Relaxed structures: Fm-3m KF(100) on I4/mmm BaO2(001)

5 cells of KF(100) on 5 of BaO2(001), with [03-1] along [120]; the film is strained by +1.6% and +1.6% in the plane and −0.3% along its normal. The learned potential PET-MAD placed the film on the substrate, for up to three pairs of terminations. DFT then relaxed up to 6 Å on each side of the interface, with the rest of the substrate held and the rest of the film rigid, and the same atoms of each slab alone.

The interface (30 Ba, 35 F, 35 K and 60 O atoms), relaxed in r2SCAN+rVV10:
160
Lattice="3.7904 7.5807 0 -7.5807 3.7904 0 0 0 50.4" pbc="T T F"
O -3.794 3.781 6.758
O -0.004 3.781 6.758
O -3.794 7.572 6.758
O -0.004 7.572 6.758
O 3.787 7.572 6.758
Ba -1.901 1.881 7.516
Ba -5.691 5.672 7.516
Ba -1.901 5.672 7.516
Ba 1.89 5.672 7.516
Ba -1.901 9.462 7.516
O -3.797 3.783 8.252
O -0.006 3.783 8.252
O -3.797 7.573 8.252
O -0.006 7.573 8.252
O 3.784 7.573 8.252
O -1.898 1.896 10.155
O -5.688 5.687 10.155
O -1.898 5.687 10.155
O 1.892 5.687 10.155
O -1.898 9.477 10.155
Ba -3.794 3.784 10.896
Ba -0.003 3.784 10.896
Ba -3.794 7.574 10.896
Ba -0.003 7.574 10.896
Ba 3.787 7.574 10.896
O -1.895 1.895 11.633
O -5.686 5.686 11.633
O -1.895 5.686 11.633
O 1.895 5.686 11.633
O -1.895 9.476 11.633
O 0 0 13.55
O -3.79 3.79 13.55
O 0 3.79 13.55
O -3.79 7.581 13.55
O 0 7.581 13.55
Ba -1.895 1.895 14.295
Ba -5.686 5.686 14.295
Ba -1.895 5.686 14.295
Ba 1.895 5.686 14.295
Ba -1.895 9.476 14.295
O 0 0 15.04
O -3.79 3.79 15.04
O 0 3.79 15.04
O -3.79 7.581 15.04
O 0 7.581 15.04
O -1.895 1.895 16.956
O -5.686 5.686 16.956
O -1.895 5.686 16.956
O 1.895 5.686 16.956
O -1.895 9.476 16.956
Ba 0 0 17.701
Ba -3.79 3.79 17.701
Ba 0 3.79 17.701
Ba -3.79 7.581 17.701
Ba 0 7.581 17.701
O -1.895 1.895 18.446
O -5.686 5.686 18.446
O -1.895 5.686 18.446
O 1.895 5.686 18.446
O -1.895 9.476 18.446
O 0 0 20.363
O -3.79 3.79 20.363
O 0 3.79 20.363
O -3.79 7.581 20.363
O 0 7.581 20.363
Ba -1.889 1.881 21.113
Ba -5.694 5.677 21.12
Ba -1.898 5.692 21.085
Ba 1.913 5.695 21.125
Ba -1.908 9.488 21.131
O -0.002 0.009 21.847
O -3.774 3.794 21.84
O -0.006 3.803 21.838
O -3.79 7.566 21.843
O -0.009 7.578 21.84
O -1.893 5.7 23.748
O -1.898 1.869 23.768
O -5.714 5.682 23.773
O 1.938 5.683 23.775
O -1.905 9.519 23.776
Ba -0.001 3.815 24.424
Ba -3.764 3.785 24.452
Ba -3.804 7.563 24.503
Ba -0.013 7.585 24.46
Ba 0.008 0.026 24.679
O -1.883 5.695 25.231
O -1.928 1.914 25.256
O -5.673 5.718 25.263
O 1.88 5.663 25.265
O -1.867 9.471 25.268
F 0.047 0.293 27.482
K 0.483 2.975 27.837
K -4.905 3.731 27.837
F -4.451 6.481 27.846
K 1.206 8.358 27.836
K -4.15 9.076 27.838
F -2.266 3.404 27.876
F 0.777 5.634 27.938
K -1.833 6.016 27.859
F -1.418 8.653 27.951
K 0.051 0.339 30.448
F 0.436 2.958 30.425
F -4.908 3.778 30.43
F 1.235 8.316 30.448
F -4.114 9.098 30.447
K -2.231 3.395 30.467
K 0.796 5.652 30.484
F -1.848 6.027 30.493
K -4.473 6.433 30.46
K -1.446 8.672 30.487
F 0.056 0.351 33.09
K 0.435 3.004 33.09
F -2.218 3.383 33.09
K -4.872 3.762 33.09
F 0.814 5.657 33.09
K -1.839 6.036 33.09
F -4.492 6.415 33.09
K 1.193 8.31 33.09
F -1.46 8.689 33.09
K -4.113 9.068 33.09
K 0.056 0.351 35.72
F 0.435 3.004 35.72
K -2.218 3.383 35.72
F -4.872 3.762 35.72
K 0.814 5.657 35.72
F -1.839 6.036 35.72
K -4.492 6.415 35.72
F 1.193 8.31 35.72
K -1.46 8.689 35.72
F -4.113 9.068 35.72
F 0.056 0.351 38.349
K 0.435 3.004 38.349
F -2.218 3.383 38.349
K -4.872 3.762 38.349
F 0.814 5.657 38.349
K -1.839 6.036 38.349
F -4.492 6.415 38.349
K 1.193 8.31 38.349
F -1.46 8.689 38.349
K -4.113 9.068 38.349
K 0.066 0.358 40.981
F 0.434 3.006 40.993
K -2.209 3.391 40.981
F -4.873 3.764 40.993
K 0.823 5.665 40.981
F -1.84 6.039 40.993
K -4.483 6.423 40.981
F 1.192 8.313 40.993
K -1.451 8.697 40.981
F -4.115 9.071 40.993
F 0.054 0.348 43.592
K 0.435 3.004 43.613
F -2.22 3.381 43.592
K -4.872 3.762 43.613
F 0.812 5.655 43.592
K -1.84 6.036 43.613
F -4.495 6.413 43.592
K 1.193 8.31 43.613
F -1.462 8.687 43.592
K -4.114 9.068 43.613

The strained slab of Fm-3m KF(100) alone (35 F and 35 K atoms), relaxed in r2SCAN+rVV10:
70
Lattice="3.7904 7.5807 0 -7.5807 3.7904 0 0 0 28.8" pbc="T T F"
F 0.057 0.356 6.525
K 0.437 3.01 6.507
F -2.217 3.388 6.525
K -4.869 3.768 6.507
F 0.816 5.662 6.525
K -1.837 6.042 6.507
F -4.491 6.421 6.525
K 1.195 8.316 6.507
F -1.459 8.695 6.525
K -4.111 9.074 6.507
K 0.058 0.356 9.142
F 0.436 3.01 9.133
K -2.216 3.389 9.142
F -4.87 3.768 9.133
K 0.816 5.663 9.142
F -1.838 6.042 9.133
K -4.49 6.421 9.142
F 1.194 8.316 9.133
K -1.458 8.695 9.142
F -4.112 9.074 9.133
F 0.059 0.356 11.771
K 0.438 3.009 11.771
F -2.216 3.388 11.771
K -4.869 3.767 11.771
F 0.817 5.663 11.771
K -1.837 6.042 11.771
F -4.49 6.421 11.771
K 1.196 8.316 11.771
F -1.458 8.695 11.771
K -4.111 9.074 11.771
K 0.059 0.356 14.4
F 0.438 3.009 14.4
K -2.216 3.388 14.4
F -4.869 3.767 14.4
K 0.817 5.663 14.4
F -1.837 6.042 14.4
K -4.49 6.421 14.4
F 1.196 8.316 14.4
K -1.458 8.695 14.4
F -4.111 9.074 14.4
F 0.059 0.356 17.03
K 0.438 3.009 17.03
F -2.216 3.388 17.03
K -4.869 3.767 17.03
F 0.817 5.663 17.03
K -1.837 6.042 17.03
F -4.49 6.421 17.03
K 1.196 8.316 17.03
F -1.458 8.695 17.03
K -4.111 9.074 17.03
K 0.068 0.364 19.662
F 0.436 3.012 19.674
K -2.206 3.396 19.662
F -4.87 3.77 19.674
K 0.826 5.67 19.662
F -1.838 6.044 19.674
K -4.48 6.428 19.662
F 1.194 8.318 19.674
K -1.448 8.703 19.662
F -4.112 9.076 19.674
F 0.056 0.354 22.273
K 0.437 3.009 22.293
F -2.218 3.386 22.273
K -4.869 3.767 22.293
F 0.815 5.661 22.273
K -1.837 6.042 22.293
F -4.492 6.419 22.273
K 1.195 8.316 22.293
F -1.46 8.693 22.273
K -4.111 9.074 22.293
